Relaxed structures from a DFT study of Si substituting for Al at the (211) twin boundary in θ-CuAl2

They can include metastable forms and reference structures, such as a clean host or a free molecule. Learned potentials proposed many of the starting structures, and made any amorphous part.

A periodic cell (Al95Cu48Si), relaxed in r2SCAN with the first 24 atoms held:
144
Lattice="6.8402 -4.8015 0 1.689 9.603 0 0 0 28.1067" pbc="T T T"
Cu 1.464 2.077 0.713
Cu 2.308 6.878 0.713
Al 4.456 -0.753 1.02
Al 5.3 4.048 1.02
Al 5.98 -3.622 1.318
Al 6.825 1.18 1.318
Al 1.536 -0.371 1.495
Al 2.381 4.43 1.495
Al 3.8 1.877 1.702
Al 4.644 6.678 1.702
Cu 6.787 -1.255 1.821
Cu 7.631 3.546 1.821
Cu 1.587 2.341 26.371
Cu 2.431 7.142 26.371
Al 5.429 0.671 26.752
Al 6.273 5.473 26.752
Al 0.71 0.084 27.033
Al 1.554 4.885 27.033
Al 2.979 -1.721 27.088
Al 3.823 3.08 27.088
Al 6.177 -1.979 27.387
Al 7.022 2.823 27.387
Cu 3.087 0.707 27.653
Cu 3.932 5.509 27.653
Cu 5.322 0.288 3.06
Cu 6.167 5.088 3.06
Al 1.449 2.044 3.265
Al 2.296 6.846 3.267
Al 5.309 -2.198 3.711
Al 2.997 -0.585 3.681
Al 6.153 2.604 3.713
Al 3.842 4.217 3.681
Al 7.629 -0.101 4.014
Al 8.476 4.703 4.013
Cu 3.799 1.746 4.244
Cu 4.644 6.547 4.243
Cu 2.285 3.197 5.409
Cu 3.13 7.999 5.41
Al 5.29 0.206 5.616
Al 6.136 5.009 5.616
Al 6.788 -2.454 5.94
Al 7.633 2.348 5.94
Al 2.302 0.73 6.067
Al 3.146 5.531 6.063
Al 3.799 -1.913 6.359
Al 4.641 2.891 6.359
Cu 7.633 -0.129 6.57
Cu 8.478 4.674 6.57
Cu 5.287 -3.461 7.743
Cu 6.131 1.341 7.74
Al 2.277 3.12 7.967
Al 3.123 7.922 7.966
Al 3.784 0.479 8.305
Al 4.625 5.282 8.3
Al 6.119 -1.136 8.36
Al 6.957 3.667 8.358
Al 0.794 0.989 8.709
Al 1.635 5.787 8.707
Cu 3.778 -1.99 8.91
Cu 4.618 2.814 8.906
Cu 2.281 -0.553 10.112
Cu 3.127 4.253 10.118
Al 5.276 -3.509 10.282
Al 6.114 1.289 10.273
Al 0.788 3.38 10.559
Al 1.633 8.184 10.552
Al 3.152 1.779 10.755
Al 4.004 6.577 10.758
Al 4.613 -0.813 11.04
Al 5.461 3.987 11.033
Cu 0.789 0.897 11.275
Cu 1.624 5.7 11.264
Cu 6.105 -2.353 12.331
Cu 6.946 2.455 12.318
Al 2.233 -0.716 12.687
Al 3.101 4.128 12.702
Al 6.956 -0.083 12.976
Al 4.704 1.715 13.006
Al 7.823 4.701 12.987
Al 5.552 6.506 13.03
Al 1.54 1.968 13.347
Al 2.332 6.752 13.362
Cu 4.578 -0.708 13.6
Cu 5.433 4.077 13.61
Cu 6.234 -2.057 14.768
Cu 7.022 2.698 14.777
Si 3.212 0.726 14.962
Al 4.09 5.548 15.081
Al 1.7 3.676 15.361
Al 2.5 8.435 15.381
Al 7.003 5.189 15.539
Al 6.189 0.369 15.574
Al 3.89 -1.858 15.738
Al 4.656 2.824 15.74
Cu 0.941 1.286 15.851
Cu 1.763 6.085 15.892
Cu 2.415 -0.231 17.037
Cu 3.222 4.517 17.109
Al 6.246 -2.019 17.306
Al 7.085 2.785 17.315
Al 4.715 0.604 17.749
Al 5.544 5.4 17.723
Al 3.246 7.035 17.738
Al 2.37 2.228 17.793
Al 0.088 0.124 18.046
Al 0.918 4.917 18.074
Cu 3.893 -1.718 18.271
Cu 4.741 3.064 18.283
Cu 5.41 -3.18 19.439
Cu 6.268 1.626 19.465
Al 2.407 -0.189 19.642
Al 3.255 4.605 19.668
Al 0.899 2.474 20.006
Al 1.766 7.274 19.975
Al 5.4 -0.716 20.112
Al 6.242 4.09 20.107
Al 3.904 1.922 20.409
Al 4.745 6.734 20.392
Cu 0.068 0.142 20.604
Cu 0.915 4.947 20.625
Cu 2.415 3.47 21.792
Cu 3.256 8.272 21.782
Al 5.414 -3.114 22.005
Al 6.263 1.687 22.022
Al 3.915 -0.482 22.349
Al 1.576 1.141 22.404
Al 4.762 4.319 22.351
Al 2.425 5.945 22.407
Al 7.75 3.821 22.748
Al 6.905 -0.986 22.755
Cu 3.917 1.986 22.957
Cu 4.761 6.79 22.95
Cu 5.405 0.544 24.167
Cu 6.25 5.348 24.164
Al 2.416 3.508 24.325
Al 3.261 8.309 24.321
Al 6.899 -3.387 24.602
Al 7.743 1.413 24.606
Al 4.526 -1.784 24.81
Al 5.372 3.019 24.813
Al 3.073 0.81 25.085
Al 3.92 5.614 25.084
Cu 6.907 -0.907 25.311
Cu 7.752 3.896 25.309

A periodic cell (Al95Cu48Si), relaxed in r2SCAN with the first 24 atoms held:
144
Lattice="6.8402 -4.8015 0 1.689 9.603 0 0 0 28.1067" pbc="T T T"
Cu 1.464 2.077 0.713
Cu 2.308 6.878 0.713
Al 4.456 -0.753 1.02
Al 5.3 4.048 1.02
Al 5.98 -3.622 1.318
Al 6.825 1.18 1.318
Al 1.536 -0.371 1.495
Al 2.381 4.43 1.495
Al 3.8 1.877 1.702
Al 4.644 6.678 1.702
Cu 6.787 -1.255 1.821
Cu 7.631 3.546 1.821
Cu 1.587 2.341 26.371
Cu 2.431 7.142 26.371
Al 5.429 0.671 26.752
Al 6.273 5.473 26.752
Al 0.71 0.084 27.033
Al 1.554 4.885 27.033
Al 2.979 -1.721 27.088
Al 3.823 3.08 27.088
Al 6.177 -1.979 27.387
Al 7.022 2.823 27.387
Cu 3.087 0.707 27.653
Cu 3.932 5.509 27.653
Cu 5.326 0.291 3.058
Cu 6.171 5.093 3.06
Al 1.456 2.05 3.267
Al 2.301 6.854 3.27
Al 5.315 -2.194 3.713
Al 3.003 -0.577 3.679
Al 6.159 2.608 3.711
Al 3.849 4.227 3.679
Al 7.637 -0.094 4.01
Al 8.481 4.708 4.014
Cu 3.807 1.752 4.242
Cu 4.653 6.557 4.245
Cu 2.297 3.208 5.408
Cu 3.143 8.012 5.415
Al 5.303 0.217 5.615
Al 6.151 5.027 5.621
Al 6.798 -2.438 5.937
Al 7.649 2.366 5.934
Al 2.316 0.743 6.065
Al 3.163 5.544 6.064
Al 4.659 2.903 6.349
Al 3.81 -1.898 6.368
Cu 7.651 -0.111 6.564
Cu 8.494 4.691 6.573
Cu 5.309 -3.44 7.749
Cu 6.154 1.364 7.729
Al 2.301 3.138 7.962
Al 3.142 7.95 7.983
Al 6.121 -1.11 8.341
Al 3.801 0.499 8.294
Al 4.647 5.309 8.298
Al 6.986 3.69 8.363
Al 0.816 1.011 8.72
Al 1.659 5.808 8.698
Cu 3.794 -1.967 8.928
Cu 4.648 2.839 8.894
Cu 2.302 -0.517 10.138
Cu 3.154 4.268 10.114
Al 5.315 -3.478 10.29
Al 6.139 1.307 10.261
Al 0.799 3.413 10.519
Al 1.665 8.216 10.565
Al 3.206 1.798 10.729
Al 4.033 6.6 10.777
Al 4.642 -0.792 11.045
Al 5.487 4.015 11.024
Cu 0.838 0.951 11.32
Cu 1.651 5.702 11.258
Cu 6.154 -2.315 12.341
Cu 6.967 2.478 12.294
Al 2.251 -0.66 12.722
Al 3.054 4.023 12.688
Al 6.966 -0.025 12.978
Al 4.755 1.717 13.011
Al 7.811 4.704 12.982
Al 5.59 6.526 13.047
Al 2.358 6.764 13.327
Si 1.478 2 13.404
Cu 4.592 -0.693 13.6
Cu 5.413 4.089 13.583
Cu 7.029 2.69 14.747
Cu 6.203 -2.09 14.766
Al 3.189 0.781 15.033
Al 4.063 5.544 15.059
Al 1.667 3.609 15.399
Al 2.513 8.411 15.365
Al 6.125 0.363 15.547
Al 6.959 5.15 15.538
Al 3.868 -1.872 15.747
Al 4.702 2.915 15.747
Cu 0.86 1.24 15.875
Cu 1.729 6.048 15.857
Cu 2.345 -0.289 17.088
Cu 3.194 4.516 17.109
Al 6.22 -2.048 17.32
Al 7.057 2.747 17.304
Al 4.668 0.579 17.73
Al 2.36 2.189 17.748
Al 5.515 5.38 17.729
Al 3.204 6.997 17.754
Al 0.033 0.08 18.065
Al 0.885 4.895 18.064
Cu 3.869 -1.749 18.283
Cu 4.712 3.047 18.288
Cu 5.387 -3.205 19.454
Cu 6.232 1.597 19.456
Al 2.374 -0.215 19.653
Al 3.227 4.589 19.663
Al 0.887 2.444 19.982
Al 1.732 7.248 19.985
Al 5.37 -0.737 20.106
Al 6.215 4.064 20.105
Al 3.875 1.899 20.405
Al 4.724 6.707 20.405
Cu 0.039 0.118 20.62
Cu 0.885 4.92 20.616
Cu 2.39 3.448 21.784
Cu 3.236 8.25 21.785
Al 5.397 -3.128 22.013
Al 6.241 1.67 22.015
Al 3.896 -0.495 22.353
Al 1.561 1.121 22.402
Al 4.74 4.307 22.353
Al 2.405 5.924 22.402
Al 6.887 -1 22.757
Al 7.731 3.801 22.756
Cu 3.9 1.974 22.956
Cu 4.745 6.776 22.956
Cu 5.394 0.537 24.167
Cu 6.239 5.338 24.167
Al 2.406 3.502 24.319
Al 3.252 8.305 24.32
Al 6.894 -3.393 24.606
Al 7.735 1.409 24.605
Al 4.52 -1.791 24.81
Al 5.364 3.01 24.811
Al 3.065 0.803 25.087
Al 3.911 5.604 25.087
Cu 6.902 -0.91 25.311
Cu 7.747 3.891 25.309

A periodic cell (Al95Cu48Si), relaxed in r2SCAN with the first 24 atoms held:
144
Lattice="6.8402 -4.8015 0 1.689 9.603 0 0 0 28.1067" pbc="T T T"
Cu 1.464 2.077 0.713
Cu 2.308 6.878 0.713
Al 4.456 -0.753 1.02
Al 5.3 4.048 1.02
Al 5.98 -3.622 1.318
Al 6.825 1.18 1.318
Al 1.536 -0.371 1.495
Al 2.381 4.43 1.495
Al 3.8 1.877 1.702
Al 4.644 6.678 1.702
Cu 6.787 -1.255 1.821
Cu 7.631 3.546 1.821
Cu 1.587 2.341 26.371
Cu 2.431 7.142 26.371
Al 5.429 0.671 26.752
Al 6.273 5.473 26.752
Al 0.71 0.084 27.033
Al 1.554 4.885 27.033
Al 2.979 -1.721 27.088
Al 3.823 3.08 27.088
Al 6.177 -1.979 27.387
Al 7.022 2.823 27.387
Cu 3.087 0.707 27.653
Cu 3.932 5.509 27.653
Cu 5.319 0.291 3.06
Cu 6.163 5.093 3.059
Al 1.449 2.049 3.266
Al 2.292 6.85 3.266
Al 5.304 -2.192 3.71
Al 2.995 -0.576 3.682
Al 6.148 2.61 3.711
Al 3.839 4.225 3.682
Al 7.625 -0.093 4.012
Al 8.47 4.711 4.012
Cu 3.795 1.755 4.243
Cu 4.639 6.557 4.243
Cu 2.277 3.209 5.409
Cu 3.121 8.011 5.408
Al 5.282 0.219 5.617
Al 6.127 5.02 5.615
Al 6.779 -2.437 5.941
Al 7.624 2.364 5.942
Al 2.293 0.744 6.061
Al 3.135 5.544 6.061
Al 3.786 -1.897 6.358
Al 4.63 2.905 6.359
Cu 7.623 -0.112 6.568
Cu 8.468 4.691 6.569
Cu 5.272 -3.443 7.738
Cu 6.119 1.36 7.74
Al 2.267 3.145 7.97
Al 3.111 7.944 7.968
Al 3.77 0.504 8.3
Al 4.611 5.306 8.298
Al 6.103 -1.115 8.36
Al 6.947 3.686 8.359
Al 0.777 1.017 8.703
Al 1.625 5.814 8.706
Cu 3.763 -1.965 8.907
Cu 4.607 2.839 8.91
Cu 2.265 -0.519 10.113
Cu 3.113 4.279 10.118
Al 5.258 -3.476 10.281
Al 6.103 1.313 10.272
Al 0.768 3.417 10.571
Al 1.621 8.202 10.556
Al 3.981 6.605 10.748
Al 3.136 1.809 10.753
Al 4.599 -0.786 11.029
Al 5.452 4.013 11.036
Cu 0.756 0.94 11.256
Cu 1.605 5.716 11.272
Cu 6.077 -2.31 12.347
Cu 6.927 2.466 12.322
Al 2.219 -0.649 12.686
Al 3.098 4.156 12.706
Al 6.911 -0.022 13.024
Al 4.673 1.738 13.024
Al 7.809 4.721 12.958
Al 5.523 6.515 13.01
Al 1.474 2.01 13.335
Al 2.355 6.795 13.337
Cu 4.544 -0.712 13.584
Cu 5.461 4.09 13.611
Cu 6.241 -1.955 14.802
Cu 7.038 2.638 14.78
Al 3.198 0.762 15.037
Al 4.08 5.542 15.073
Al 1.764 3.622 15.386
Al 2.526 8.44 15.386
Al 7.005 5.186 15.52
Al 3.872 -1.891 15.74
Si 6.358 0.334 15.675
Al 4.73 2.903 15.746
Cu 0.886 1.268 15.862
Cu 1.779 6.077 15.924
Cu 2.405 -0.269 17.096
Cu 3.247 4.518 17.133
Al 6.265 -2.054 17.332
Al 7.114 2.804 17.337
Al 4.772 0.577 17.641
Al 5.567 5.386 17.727
Al 2.403 2.195 17.754
Al 3.262 7.014 17.768
Al 0.091 0.118 18.068
Al 0.946 4.887 18.088
Cu 3.927 -1.73 18.277
Cu 4.763 3.036 18.279
Cu 6.274 1.595 19.447
Cu 5.416 -3.2 19.47
Al 2.415 -0.206 19.659
Al 3.28 4.586 19.677
Al 0.92 2.449 19.995
Al 1.772 7.258 19.991
Al 5.417 -0.724 20.087
Al 6.256 4.063 20.11
Al 3.916 1.904 20.404
Al 4.757 6.722 20.4
Cu 0.075 0.126 20.624
Cu 0.926 4.93 20.625
Cu 2.421 3.451 21.788
Cu 3.266 8.259 21.791
Al 5.428 -3.122 22.02
Al 6.268 1.671 22.014
Al 3.929 -0.492 22.337
Al 4.766 4.305 22.349
Al 1.587 1.127 22.409
Al 2.432 5.93 22.409
Al 6.914 -0.994 22.755
Al 7.754 3.804 22.754
Cu 3.924 1.974 22.957
Cu 4.769 6.78 22.952
Cu 5.409 0.536 24.166
Cu 6.251 5.34 24.164
Al 2.424 3.501 24.323
Al 3.266 8.302 24.325
Al 6.903 -3.392 24.602
Al 7.748 1.411 24.603
Al 4.531 -1.791 24.813
Al 5.373 3.012 24.813
Al 3.076 0.804 25.087
Al 3.919 5.606 25.087
Cu 6.912 -0.909 25.309
Cu 7.754 3.893 25.309

A periodic cell (Al95Cu48Si), relaxed in r2SCAN with the first 24 atoms held:
144
Lattice="6.8402 -4.8015 0 1.689 9.603 0 0 0 28.1067" pbc="T T T"
Cu 1.464 2.077 0.713
Cu 2.308 6.878 0.713
Al 4.456 -0.753 1.02
Al 5.3 4.048 1.02
Al 5.98 -3.622 1.318
Al 6.825 1.18 1.318
Al 1.536 -0.371 1.495
Al 2.381 4.43 1.495
Al 3.8 1.877 1.702
Al 4.644 6.678 1.702
Cu 6.787 -1.255 1.821
Cu 7.631 3.546 1.821
Cu 1.587 2.341 26.371
Cu 2.431 7.142 26.371
Al 5.429 0.671 26.752
Al 6.273 5.473 26.752
Al 0.71 0.084 27.033
Al 1.554 4.885 27.033
Al 2.979 -1.721 27.088
Al 3.823 3.08 27.088
Al 6.177 -1.979 27.387
Al 7.022 2.823 27.387
Cu 3.087 0.707 27.653
Cu 3.932 5.509 27.653
Cu 5.326 0.284 3.06
Cu 6.17 5.088 3.062
Al 1.451 2.047 3.266
Al 2.298 6.845 3.264
Al 5.316 -2.198 3.72
Al 3.003 -0.585 3.676
Al 6.157 2.599 3.715
Al 3.849 4.217 3.677
Al 7.631 -0.096 4.019
Al 8.479 4.703 4.01
Cu 3.804 1.745 4.237
Cu 4.65 6.547 4.241
Cu 2.291 3.205 5.394
Cu 3.133 7.999 5.398
Al 5.295 0.209 5.619
Al 6.137 5.014 5.621
Al 7.637 2.344 5.943
Al 6.8 -2.443 5.96
Al 2.303 0.729 6.049
Al 3.153 5.535 6.061
Al 4.65 2.887 6.348
Al 3.802 -1.91 6.357
Cu 7.636 -0.132 6.59
Cu 8.473 4.672 6.555
Cu 5.304 -3.441 7.748
Cu 6.129 1.332 7.753
Al 2.293 3.115 7.934
Al 3.145 7.944 7.95
Al 3.788 0.485 8.302
Al 6.948 3.674 8.348
Al 4.628 5.297 8.303
Al 6.195 -1.142 8.468
Al 0.803 0.981 8.673
Al 1.652 5.839 8.681
Cu 3.796 -1.972 8.916
Cu 4.605 2.831 8.896
Cu 2.267 -0.535 10.104
Cu 3.081 4.252 10.108
Al 5.233 -3.54 10.276
Al 6.092 1.334 10.277
Al 1.631 8.2 10.544
Si 0.805 3.395 10.557
Al 3.119 1.812 10.741
Al 3.986 6.593 10.757
Al 4.579 -0.773 11.035
Al 5.422 3.981 11.037
Cu 0.776 0.949 11.23
Cu 1.6 5.697 11.242
Cu 6.115 -2.305 12.267
Cu 6.946 2.47 12.317
Al 2.248 -0.658 12.684
Al 3.11 4.156 12.724
Al 6.98 -0.087 12.944
Al 4.701 1.743 13.013
Al 7.822 4.74 12.956
Al 5.569 6.543 13.018
Al 1.516 1.978 13.347
Al 2.349 6.791 13.321
Cu 4.601 -0.686 13.582
Cu 5.454 4.116 13.596
Cu 6.239 -2.049 14.736
Cu 7.082 2.758 14.767
Al 3.247 0.774 15.071
Al 4.083 5.584 15.069
Al 1.711 3.658 15.369
Al 2.567 8.453 15.357
Al 6.165 0.404 15.525
Al 7.008 5.206 15.532
Al 3.899 -1.853 15.743
Al 4.738 2.951 15.749
Cu 0.913 1.288 15.872
Cu 1.755 6.092 15.877
Cu 2.374 -0.262 17.107
Cu 3.218 4.542 17.111
Al 6.242 -2.017 17.304
Al 7.089 2.787 17.317
Al 4.703 0.604 17.718
Al 5.546 5.406 17.721
Al 2.387 2.224 17.756
Al 3.23 7.025 17.759
Al 0.065 0.125 18.059
Al 0.906 4.919 18.061
Cu 3.895 -1.726 18.285
Cu 4.739 3.076 18.289
Cu 5.408 -3.179 19.457
Cu 6.251 1.62 19.458
Al 2.399 -0.191 19.661
Al 3.243 4.609 19.665
Al 0.907 2.465 19.986
Al 1.75 7.266 19.988
Al 5.39 -0.714 20.108
Al 6.236 4.087 20.106
Al 3.895 1.925 20.405
Al 4.74 6.727 20.403
Cu 0.058 0.139 20.617
Cu 0.901 4.939 20.618
Cu 2.405 3.466 21.788
Cu 3.25 8.268 21.787
Al 5.411 -3.116 22.016
Al 6.254 1.685 22.017
Al 3.907 -0.482 22.352
Al 1.572 1.139 22.404
Al 4.752 4.318 22.352
Al 2.417 5.94 22.403
Al 6.899 -0.985 22.754
Al 7.745 3.817 22.755
Cu 3.911 1.986 22.958
Cu 4.756 6.788 22.957
Cu 5.401 0.545 24.167
Cu 6.246 5.347 24.166
Al 2.413 3.509 24.323
Al 3.257 8.31 24.324
Al 6.897 -3.388 24.605
Al 7.741 1.414 24.603
Al 4.525 -1.784 24.813
Al 5.369 3.018 24.811
Al 3.071 0.809 25.087
Al 3.916 5.61 25.086
Cu 6.906 -0.906 25.309
Cu 7.75 3.896 25.311

A periodic cell (Al95Cu48Si), relaxed in r2SCAN with the first 24 atoms held:
144
Lattice="6.8402 -4.8015 0 1.689 9.603 0 0 0 28.1067" pbc="T T T"
Cu 1.464 2.077 0.713
Cu 2.308 6.878 0.713
Al 4.456 -0.753 1.02
Al 5.3 4.048 1.02
Al 5.98 -3.622 1.318
Al 6.825 1.18 1.318
Al 1.536 -0.371 1.495
Al 2.381 4.43 1.495
Al 3.8 1.877 1.702
Al 4.644 6.678 1.702
Cu 6.787 -1.255 1.821
Cu 7.631 3.546 1.821
Cu 1.587 2.341 26.371
Cu 2.431 7.142 26.371
Al 5.429 0.671 26.752
Al 6.273 5.473 26.752
Al 0.71 0.084 27.033
Al 1.554 4.885 27.033
Al 2.979 -1.721 27.088
Al 3.823 3.08 27.088
Al 6.177 -1.979 27.387
Al 7.022 2.823 27.387
Cu 3.087 0.707 27.653
Cu 3.932 5.509 27.653
Cu 5.328 0.291 3.063
Cu 6.172 5.093 3.06
Al 1.459 2.055 3.269
Al 2.301 6.852 3.268
Al 5.317 -2.194 3.714
Al 3.007 -0.573 3.676
Al 6.16 2.608 3.715
Al 3.848 4.226 3.678
Al 7.638 -0.093 4.017
Al 8.483 4.711 4.007
Cu 3.809 1.756 4.246
Cu 4.654 6.558 4.24
Cu 2.3 3.21 5.418
Cu 3.146 8.018 5.402
Al 5.303 0.222 5.625
Al 6.152 5.027 5.617
Al 6.8 -2.433 5.941
Al 7.647 2.366 5.933
Al 3.148 5.552 6.046
Al 2.323 0.747 6.074
Al 3.813 -1.901 6.357
Al 4.659 2.908 6.362
Cu 7.65 -0.11 6.579
Cu 8.5 4.698 6.56
Cu 6.145 1.366 7.743
Cu 5.305 -3.446 7.752
Al 2.308 3.148 7.981
Al 3.15 7.95 7.959
Al 3.808 0.509 8.313
Al 6.994 3.682 8.335
Al 4.631 5.321 8.265
Al 6.14 -1.115 8.366
Al 0.8 1.011 8.707
Al 1.659 5.816 8.707
Cu 3.8 -1.977 8.919
Cu 4.659 2.86 8.932
Cu 2.307 -0.514 10.109
Cu 3.188 4.287 10.141
Al 5.223 -3.58 10.298
Al 6.129 1.329 10.272
Al 1.681 8.203 10.537
Al 0.825 3.409 10.557
Al 3.159 1.789 10.772
Al 4.02 6.626 10.773
Al 4.632 -0.795 11.029
Si 5.494 4.033 11.005
Cu 0.768 0.919 11.248
Cu 1.633 5.732 11.253
Cu 6.098 -2.33 12.296
Cu 6.935 2.532 12.271
Al 2.271 -0.636 12.688
Al 3.115 4.15 12.68
Al 6.972 -0.051 12.967
Al 7.892 4.746 13.048
Al 4.715 1.732 13.051
Al 5.563 6.575 13.074
Al 1.519 2.007 13.315
Al 2.35 6.81 13.314
Cu 5.449 4.127 13.539
Cu 4.606 -0.683 13.603
Cu 7.038 2.72 14.732
Cu 6.197 -2.102 14.75
Al 3.218 0.768 15.077
Al 4.058 5.557 15.054
Al 1.676 3.615 15.375
Al 2.52 8.414 15.39
Al 6.128 0.368 15.536
Al 6.963 5.168 15.559
Al 4.717 2.941 15.732
Al 3.869 -1.871 15.754
Cu 1.719 6.052 15.848
Cu 0.878 1.247 15.865
Cu 2.347 -0.289 17.106
Cu 3.192 4.513 17.093
Al 6.217 -2.051 17.307
Al 7.057 2.751 17.296
Al 4.674 0.579 17.726
Al 5.508 5.382 17.734
Al 2.359 2.195 17.755
Al 3.198 6.993 17.754
Al 0.035 0.086 18.061
Al 0.882 4.893 18.052
Cu 3.869 -1.751 18.29
Cu 4.713 3.05 18.284
Cu 5.387 -3.205 19.456
Cu 6.233 1.598 19.45
Al 2.379 -0.212 19.662
Al 3.223 4.59 19.655
Al 0.886 2.445 19.986
Al 1.731 7.247 19.986
Al 5.373 -0.738 20.105
Al 6.217 4.061 20.105
Al 3.878 1.904 20.403
Al 4.723 6.704 20.408
Cu 0.039 0.117 20.616
Cu 0.885 4.92 20.612
Cu 2.392 3.451 21.784
Cu 3.235 8.251 21.785
Al 5.398 -3.132 22.014
Al 6.242 1.67 22.011
Al 3.895 -0.495 22.353
Al 1.56 1.123 22.401
Al 4.74 4.307 22.352
Al 2.404 5.924 22.401
Al 6.888 -0.998 22.753
Al 7.731 3.801 22.755
Cu 3.901 1.975 22.954
Cu 4.745 6.776 22.957
Cu 5.395 0.537 24.166
Cu 6.24 5.338 24.166
Al 2.407 3.503 24.319
Al 3.251 8.303 24.32
Al 6.893 -3.393 24.605
Al 7.737 1.408 24.605
Al 4.519 -1.791 24.812
Al 5.364 3.01 24.81
Al 3.066 0.803 25.087
Al 3.911 5.603 25.088
Cu 6.902 -0.91 25.309
Cu 7.746 3.891 25.311

A periodic cell (Al95Cu48Si), relaxed in r2SCAN with the first 24 atoms held:
144
Lattice="6.8402 -4.8015 0 1.689 9.603 0 0 0 28.1067" pbc="T T T"
Cu 1.464 2.077 0.713
Cu 2.308 6.878 0.713
Al 4.456 -0.753 1.02
Al 5.3 4.048 1.02
Al 5.98 -3.622 1.318
Al 6.825 1.18 1.318
Al 1.536 -0.371 1.495
Al 2.381 4.43 1.495
Al 3.8 1.877 1.702
Al 4.644 6.678 1.702
Cu 6.787 -1.255 1.821
Cu 7.631 3.546 1.821
Cu 1.587 2.341 26.371
Cu 2.431 7.142 26.371
Al 5.429 0.671 26.752
Al 6.273 5.473 26.752
Al 0.71 0.084 27.033
Al 1.554 4.885 27.033
Al 2.979 -1.721 27.088
Al 3.823 3.08 27.088
Al 6.177 -1.979 27.387
Al 7.022 2.823 27.387
Cu 3.087 0.707 27.653
Cu 3.932 5.509 27.653
Cu 5.321 0.289 3.059
Cu 6.166 5.09 3.06
Al 1.451 2.047 3.265
Al 2.295 6.848 3.266
Al 5.307 -2.195 3.712
Al 2.998 -0.581 3.681
Al 6.151 2.605 3.711
Al 3.841 4.221 3.679
Al 7.628 -0.096 4.012
Al 8.473 4.706 4.013
Cu 3.798 1.75 4.243
Cu 4.643 6.552 4.243
Cu 2.282 3.204 5.406
Cu 3.129 8.006 5.41
Al 5.288 0.209 5.615
Al 6.133 5.017 5.618
Al 6.784 -2.445 5.941
Al 7.631 2.356 5.939
Al 2.297 0.738 6.062
Al 3.143 5.54 6.061
Al 3.795 -1.909 6.36
Al 4.64 2.896 6.353
Cu 7.631 -0.121 6.57
Cu 8.474 4.683 6.57
Cu 5.285 -3.452 7.747
Cu 6.129 1.348 7.737
Al 2.276 3.131 7.964
Al 3.122 7.933 7.965
Al 3.779 0.488 8.294
Al 4.624 5.297 8.298
Al 6.115 -1.126 8.361
Al 6.958 3.674 8.361
Al 0.79 0.999 8.71
Al 1.636 5.802 8.703
Cu 3.776 -1.978 8.916
Cu 4.619 2.828 8.895
Cu 2.273 -0.548 10.115
Cu 3.129 4.273 10.109
Al 5.267 -3.501 10.287
Al 6.119 1.305 10.27
Al 0.781 3.396 10.56
Al 1.628 8.189 10.562
Al 3.115 1.794 10.691
Al 4.009 6.591 10.777
Al 4.608 -0.799 11.045
Al 5.461 3.987 11.033
Cu 0.774 0.908 11.27
Cu 1.625 5.712 11.264
Cu 6.088 -2.34 12.332
Cu 6.943 2.451 12.339
Al 2.257 -0.662 12.708
Al 3.088 4.124 12.68
Al 4.679 1.688 12.883
Al 6.982 -0.093 12.984
Al 7.797 4.717 12.975
Al 5.548 6.534 13.064
Al 1.507 1.976 13.347
Al 2.359 6.776 13.351
Cu 4.591 -0.667 13.623
Cu 5.415 4.058 13.608
Cu 6.237 -2.04 14.773
Cu 7.08 2.773 14.796
Al 3.334 0.893 15.131
Al 4.104 5.526 15.083
Al 1.705 3.662 15.366
Al 2.57 8.469 15.361
Al 6.182 0.398 15.558
Al 7.052 5.242 15.555
Si 4.797 2.939 15.739
Al 3.892 -1.844 15.755
Cu 0.956 1.303 15.874
Cu 1.781 6.093 15.878
Cu 2.394 -0.254 17.102
Cu 3.227 4.522 17.105
Al 6.252 -2.023 17.322
Al 7.098 2.797 17.311
Al 4.71 0.581 17.749
Al 5.559 5.42 17.732
Al 2.369 2.22 17.798
Al 3.248 7.026 17.755
Al 0.083 0.127 18.068
Al 0.911 4.925 18.058
Cu 4.752 3.066 18.236
Cu 3.901 -1.73 18.299
Cu 6.258 1.627 19.449
Cu 5.414 -3.185 19.47
Al 2.409 -0.194 19.671
Al 3.258 4.601 19.657
Al 0.899 2.463 20.011
Al 1.761 7.264 19.984
Al 5.402 -0.718 20.12
Al 6.239 4.081 20.098
Al 3.908 1.926 20.398
Al 4.747 6.721 20.41
Cu 0.062 0.129 20.623
Cu 0.913 4.944 20.611
Cu 2.415 3.464 21.78
Cu 3.257 8.265 21.788
Al 5.418 -3.12 22.023
Al 6.256 1.685 22.01
Al 4.759 4.314 22.345
Al 3.915 -0.485 22.354
Al 1.577 1.137 22.407
Al 2.422 5.936 22.404
Al 6.906 -0.983 22.75
Al 7.748 3.81 22.756
Cu 3.915 1.984 22.958
Cu 4.76 6.784 22.957
Cu 5.405 0.544 24.167
Cu 6.248 5.343 24.168
Al 2.416 3.507 24.32
Al 3.261 8.306 24.325
Al 6.898 -3.389 24.605
Al 7.746 1.412 24.603
Al 4.527 -1.786 24.814
Al 5.372 3.015 24.812
Al 3.074 0.808 25.086
Al 3.917 5.61 25.086
Cu 6.908 -0.907 25.309
Cu 7.753 3.893 25.309
